Relaxed structures: P3121 BiPO4(10-10) on F-43m AlSb(110)

3 cells of BiPO4(10-10) on 5 of AlSb(110), with [0001] along [001]; the film is strained by +4.5% and −4.3% in the plane and +0.1% along its normal. The learned potential PET-MAD placed the film on the substrate, for up to three pairs of terminations. DFT then relaxed up to 6 Å on each side of the interface, with the rest of the substrate held and the rest of the film rigid, and the same atoms of each slab alone.

The interface (55 Al, 27 Bi, 108 O, 27 P and 55 Sb atoms), relaxed in r2SCAN+rVV10:
272
Lattice="0 6.1652 0 -21.7972 0 0 0 0 56" pbc="T T F"
Sb -19.622 1.735 6.724
Sb -15.262 1.735 6.724
Sb -10.903 1.735 6.724
Sb -6.543 1.735 6.724
Sb -2.184 1.735 6.724
Al -17.445 0.486 7.534
Al -13.085 0.486 7.534
Al -8.726 0.486 7.534
Al -4.366 0.486 7.534
Al -0.007 0.486 7.534
Al -19.615 3.056 9.052
Al -15.256 3.056 9.052
Al -10.896 3.056 9.052
Al -6.537 3.056 9.052
Al -2.177 3.056 9.052
Sb -17.436 4.606 9.191
Sb -13.076 4.606 9.191
Sb -8.717 4.606 9.191
Sb -4.357 4.606 9.191
Sb 0.002 4.606 9.191
Sb -19.616 1.57 11.305
Sb -15.257 1.57 11.305
Sb -10.897 1.57 11.305
Sb -6.538 1.57 11.305
Sb -2.178 1.57 11.305
Al -17.439 0.02 11.35
Al -13.079 0.02 11.35
Al -8.72 0.02 11.35
Al -4.36 0.02 11.35
Al -0.001 0.02 11.35
Al -19.617 3.083 13.507
Al -15.258 3.083 13.507
Al -10.899 3.083 13.507
Al -6.539 3.083 13.507
Al -2.18 3.083 13.507
Sb -17.438 4.624 13.507
Sb -13.078 4.624 13.507
Sb -8.719 4.624 13.507
Sb -4.359 4.624 13.507
Sb 0 4.624 13.507
Al -17.438 0 15.687
Al -13.078 0 15.687
Al -8.719 0 15.687
Al -4.359 0 15.687
Al 0 0 15.687
Sb -19.617 1.541 15.687
Sb -15.258 1.541 15.687
Sb -10.899 1.541 15.687
Sb -6.539 1.541 15.687
Sb -2.18 1.541 15.687
Al -19.617 3.083 17.867
Al -15.258 3.083 17.867
Al -10.899 3.083 17.867
Al -6.539 3.083 17.867
Al -2.18 3.083 17.867
Sb -17.438 4.624 17.867
Sb -13.078 4.624 17.867
Sb -8.719 4.624 17.867
Sb -4.359 4.624 17.867
Sb 0 4.624 17.867
Al -17.438 0 20.046
Al -13.078 0 20.046
Al -8.719 0 20.046
Al -4.359 0 20.046
Al 0 0 20.046
Sb -19.617 1.541 20.046
Sb -15.258 1.541 20.046
Sb -10.899 1.541 20.046
Sb -6.539 1.541 20.046
Sb -2.18 1.541 20.046
Al -19.617 3.083 22.226
Al -15.258 3.083 22.226
Al -10.899 3.083 22.226
Al -6.539 3.083 22.226
Al -2.18 3.083 22.226
Sb -17.438 4.624 22.226
Sb -13.078 4.624 22.226
Sb -8.719 4.624 22.226
Sb -4.359 4.624 22.226
Sb 0 4.624 22.226
Al -21.759 0.046 24.341
Sb -2.219 1.495 24.342
Al -13.102 0.006 24.416
Al -8.716 0.007 24.389
Sb -19.581 1.544 24.395
Sb -10.926 1.531 24.409
Sb -6.542 1.56 24.423
Al -17.447 6.135 24.433
Al -4.418 6.142 24.428
Sb -15.274 1.572 24.496
Al -2.219 3.278 26.3
Sb -21.717 4.53 26.372
Sb -8.706 4.499 26.456
Al -10.897 3.018 26.631
Sb -17.579 4.594 26.631
Al -19.665 2.853 26.72
Al -6.514 2.989 26.695
Al -15.319 3.215 26.67
Sb -13.06 4.669 26.669
Sb -4.428 4.7 26.689
Sb -2.139 1.702 28.354
Al -12.997 0.464 28.493
Al -0.176 6.04 28.471
Al -8.741 6.008 28.577
Al -17.502 6.129 28.808
Al -4.174 0.136 28.895
Sb -6.577 1.434 28.902
Sb -15.378 1.653 28.887
Sb -10.72 1.679 28.941
Sb -19.804 1.438 29.022
O -0.887 5.001 29.772
O -8.789 4.907 29.982
O -16.942 5.062 30.107
O -3.363 5.531 30.265
Bi -0.75 2.322 30.843
P -1.973 5.267 30.891
Bi -8.43 2.156 31.332
P -8.903 5.319 31.491
P -16.636 5.237 31.618
O -9.877 0.298 31.665
O -1.463 0.302 31.718
O -2.053 3.99 31.709
O -15.121 5.608 31.806
Bi -15.936 2.026 31.912
O -7.497 5.914 31.87
O -17.451 0.232 32.174
O -16.979 3.909 32.301
O -9.232 4.066 32.281
O -19.917 1.344 32.505
O -13.851 3.034 32.486
O -6.494 2.967 32.5
O -12.333 0.992 32.723
O -4.891 0.978 32.817
O -21.408 3.361 32.956
P -13.102 2.074 33.454
P -5.74 2.05 33.49
P -20.483 2.286 33.543
Bi -13.524 5.3 33.476
Bi -6.134 5.313 33.526
Bi -20.661 5.465 33.65
O -14.217 1.258 34.221
O -6.803 1.224 34.298
O -12.307 2.975 34.4
O -4.96 2.995 34.421
O -19.448 3.051 34.399
O -21.322 1.314 34.451
O -15.306 5.133 34.926
O -8.004 5.157 34.942
O -0.674 5.206 34.973
O -19.531 5.391 35.647
O -12.301 5.387 35.667
O -5.001 5.374 35.681
O -2.37 3.458 35.823
O -16.917 3.41 35.882
O -9.654 3.427 35.87
P -15.665 4.269 36.149
P -8.393 4.278 36.139
P -1.119 4.284 36.142
Bi -15.444 1.199 36.377
Bi -8.178 1.199 36.377
Bi -0.912 1.199 36.377
O -18.169 1.172 36.489
O -10.903 1.172 36.489
O -3.637 1.172 36.489
O -21.783 3.302 36.492
O -14.517 3.302 36.492
O -7.251 3.302 36.492
Bi -19.076 3.267 36.607
Bi -11.81 3.267 36.607
Bi -4.544 3.267 36.607
P -19.298 0.189 36.843
P -12.032 0.189 36.843
P -4.766 0.189 36.843
O -20.56 1.028 37.129
O -13.294 1.028 37.129
O -6.029 1.028 37.129
O -15.909 5.25 37.307
O -8.643 5.25 37.307
O -1.378 5.25 37.307
O -18.889 5.48 38.037
O -11.623 5.48 38.037
O -4.357 5.48 38.037
O -15.952 1.364 38.599
O -8.686 1.364 38.599
O -1.42 1.364 38.599
O -17.731 3.208 38.723
O -10.465 3.208 38.723
O -3.2 3.208 38.723
P -16.826 2.241 39.504
P -9.561 2.241 39.504
P -2.295 2.241 39.504
Bi -17.133 5.326 39.51
Bi -9.867 5.326 39.51
Bi -2.601 5.326 39.51
O -17.715 1.273 40.299
O -10.449 1.273 40.299
O -3.184 1.273 40.299
O -15.962 3.114 40.415
O -8.696 3.114 40.415
O -1.431 3.114 40.415
O -18.908 5.16 40.972
O -11.642 5.16 40.972
O -4.377 5.16 40.972
O -15.888 5.378 41.706
O -8.622 5.378 41.706
O -1.357 5.378 41.706
O -20.542 3.43 41.887
O -13.276 3.43 41.887
O -6.011 3.43 41.887
P -19.289 4.277 42.171
P -12.023 4.277 42.171
P -4.757 4.277 42.171
Bi -19.077 1.199 42.404
Bi -11.811 1.199 42.404
Bi -4.545 1.199 42.404
O -14.536 1.172 42.516
O -7.27 1.172 42.516
O -0.004 1.172 42.516
O -18.15 3.302 42.52
O -10.884 3.302 42.52
O -3.618 3.302 42.52
Bi -15.443 3.267 42.635
Bi -8.177 3.267 42.635
Bi -0.911 3.267 42.635
P -15.665 0.189 42.871
P -8.399 0.189 42.871
P -1.133 0.189 42.871
O -16.925 1.032 43.15
O -9.659 1.032 43.15
O -2.393 1.032 43.15
O -19.526 5.247 43.343
O -12.26 5.247 43.343
O -4.995 5.247 43.343
O -15.29 5.491 44.087
O -8.024 5.491 44.087
O -0.758 5.491 44.087
O -19.598 1.443 44.645
O -12.332 1.443 44.645
O -5.066 1.443 44.645
O -21.43 3.212 44.793
O -14.165 3.212 44.793
O -6.899 3.212 44.793
Bi -20.716 5.279 45.474
Bi -13.45 5.279 45.474
Bi -6.185 5.279 45.474
P -20.348 2.402 45.57
P -13.082 2.402 45.57
P -5.817 2.402 45.57
O -19.505 3.455 46.257
O -12.24 3.455 46.257
O -4.974 3.455 46.257
O -21.079 1.446 46.582
O -13.814 1.446 46.582
O -6.548 1.446 46.582
O -14.841 5.154 47.185
O -7.575 5.154 47.185
O -0.309 5.154 47.185
O -16.362 3.124 47.604
O -9.096 3.124 47.604
O -1.83 3.124 47.604
Bi -15.181 1.474 48.289
Bi -7.915 1.474 48.289
Bi -0.649 1.474 48.289
P -15.513 4.282 48.294
P -8.247 4.282 48.294
P -0.982 4.282 48.294
O -21.692 3.392 49.014
O -14.426 3.392 49.014
O -7.16 3.392 49.014
O -16.25 5.241 49.171
O -8.984 5.241 49.171
O -1.718 5.241 49.171

The strained slab of P3121 BiPO4(10-10) alone (27 Bi, 108 O and 27 P atoms), relaxed in r2SCAN+rVV10:
162
Lattice="0 6.1652 0 -21.7972 0 0 0 0 32" pbc="T T F"
O -16.026 4.126 6.713
O -8.755 4.129 6.718
O -1.491 4.127 6.716
O -17.23 0.288 7.005
O -9.959 0.294 6.995
O -2.69 0.294 7
P -9.206 5.343 7.65
P -1.935 5.342 7.65
P -16.468 5.338 7.651
Bi -16.424 2.549 8.107
Bi -9.168 2.554 8.111
Bi -1.896 2.553 8.111
O -15.199 5.998 8.278
O -7.942 6 8.29
O -0.668 5.999 8.283
O -19.764 1.236 8.708
O -12.495 1.235 8.709
O -5.239 1.236 8.704
O -17.244 4.511 8.75
O -9.995 4.521 8.743
O -2.719 4.518 8.746
O -14.324 3.063 8.842
O -21.595 3.066 8.85
O -7.069 3.062 8.852
P -20.566 2.149 9.607
P -13.299 2.147 9.605
P -6.039 2.146 9.608
Bi -20.811 5.388 9.578
Bi -13.546 5.386 9.577
Bi -6.282 5.385 9.578
O -21.417 1.195 10.499
O -14.156 1.195 10.494
O -6.886 1.191 10.503
O -19.704 3.076 10.468
O -12.44 3.074 10.468
O -5.175 3.072 10.467
O -15.299 5.125 11.067
O -8.035 5.124 11.066
O -0.767 5.125 11.067
O -19.615 5.341 11.788
O -12.351 5.342 11.787
O -5.085 5.341 11.787
O -16.98 3.395 11.934
O -9.715 3.395 11.935
O -2.449 3.396 11.935
P -15.724 4.241 12.25
P -8.458 4.241 12.25
P -1.192 4.242 12.249
Bi -15.522 1.156 12.49
Bi -8.256 1.156 12.49
Bi -0.991 1.156 12.49
O -18.247 1.129 12.601
O -10.982 1.129 12.601
O -3.716 1.129 12.601
O -14.595 3.259 12.605
O -7.33 3.259 12.605
O -0.064 3.259 12.605
Bi -19.154 3.224 12.72
Bi -11.889 3.224 12.72
Bi -4.623 3.224 12.72
P -19.376 0.146 12.957
P -12.11 0.146 12.957
P -4.845 0.146 12.957
O -20.638 0.985 13.242
O -13.373 0.985 13.242
O -6.107 0.985 13.242
O -15.988 5.207 13.42
O -8.722 5.207 13.42
O -1.456 5.207 13.42
O -18.967 5.437 14.15
O -11.701 5.437 14.15
O -4.435 5.437 14.15
O -16.03 1.321 14.712
O -8.764 1.321 14.712
O -1.499 1.321 14.712
O -17.809 3.165 14.836
O -10.544 3.165 14.836
O -3.278 3.165 14.836
P -16.905 2.198 15.617
P -9.639 2.198 15.617
P -2.373 2.198 15.617
Bi -17.211 5.283 15.623
Bi -9.945 5.283 15.623
Bi -2.68 5.283 15.623
O -17.794 1.23 16.412
O -10.528 1.23 16.412
O -3.262 1.23 16.412
O -16.041 3.071 16.528
O -8.775 3.071 16.528
O -1.509 3.071 16.528
O -18.986 5.117 17.085
O -11.721 5.117 17.085
O -4.455 5.117 17.085
O -15.966 5.335 17.819
O -8.701 5.335 17.819
O -1.435 5.335 17.819
O -20.62 3.387 18
O -13.355 3.387 18
O -6.089 3.387 18
P -19.367 4.234 18.285
P -12.101 4.234 18.285
P -4.836 4.234 18.285
Bi -19.155 1.156 18.517
Bi -11.889 1.156 18.517
Bi -4.623 1.156 18.517
O -14.614 1.129 18.629
O -7.349 1.129 18.629
O -0.083 1.129 18.629
O -18.228 3.259 18.633
O -10.963 3.259 18.633
O -3.697 3.259 18.633
Bi -15.521 3.224 18.748
Bi -8.256 3.224 18.748
Bi -0.99 3.224 18.748
P -15.743 0.146 18.984
P -8.477 0.146 18.984
P -1.212 0.146 18.984
O -17.003 0.989 19.263
O -9.737 0.989 19.263
O -2.472 0.989 19.263
O -19.604 5.204 19.456
O -12.339 5.204 19.456
O -5.073 5.204 19.456
O -15.368 5.448 20.2
O -8.102 5.448 20.2
O -0.836 5.448 20.2
O -19.676 1.399 20.758
O -12.41 1.399 20.758
O -5.144 1.399 20.758
O -21.509 3.169 20.906
O -14.243 3.169 20.906
O -6.977 3.169 20.906
Bi -20.794 5.236 21.587
Bi -13.529 5.236 21.587
Bi -6.263 5.236 21.587
P -20.427 2.359 21.683
P -13.161 2.359 21.683
P -5.895 2.359 21.683
O -19.584 3.412 22.37
O -12.318 3.412 22.37
O -5.052 3.412 22.37
O -21.158 1.403 22.695
O -13.892 1.403 22.695
O -6.626 1.403 22.695
O -14.919 5.111 23.298
O -7.654 5.111 23.298
O -0.388 5.111 23.298
O -16.44 3.081 23.717
O -9.174 3.081 23.717
O -1.909 3.081 23.717
Bi -15.259 1.431 24.402
Bi -7.994 1.431 24.402
Bi -0.728 1.431 24.402
P -15.591 4.239 24.407
P -8.326 4.239 24.407
P -1.06 4.239 24.407
O -21.77 3.348 25.127
O -14.505 3.348 25.127
O -7.239 3.348 25.127
O -16.328 5.198 25.284
O -9.062 5.198 25.284
O -1.797 5.198 25.284
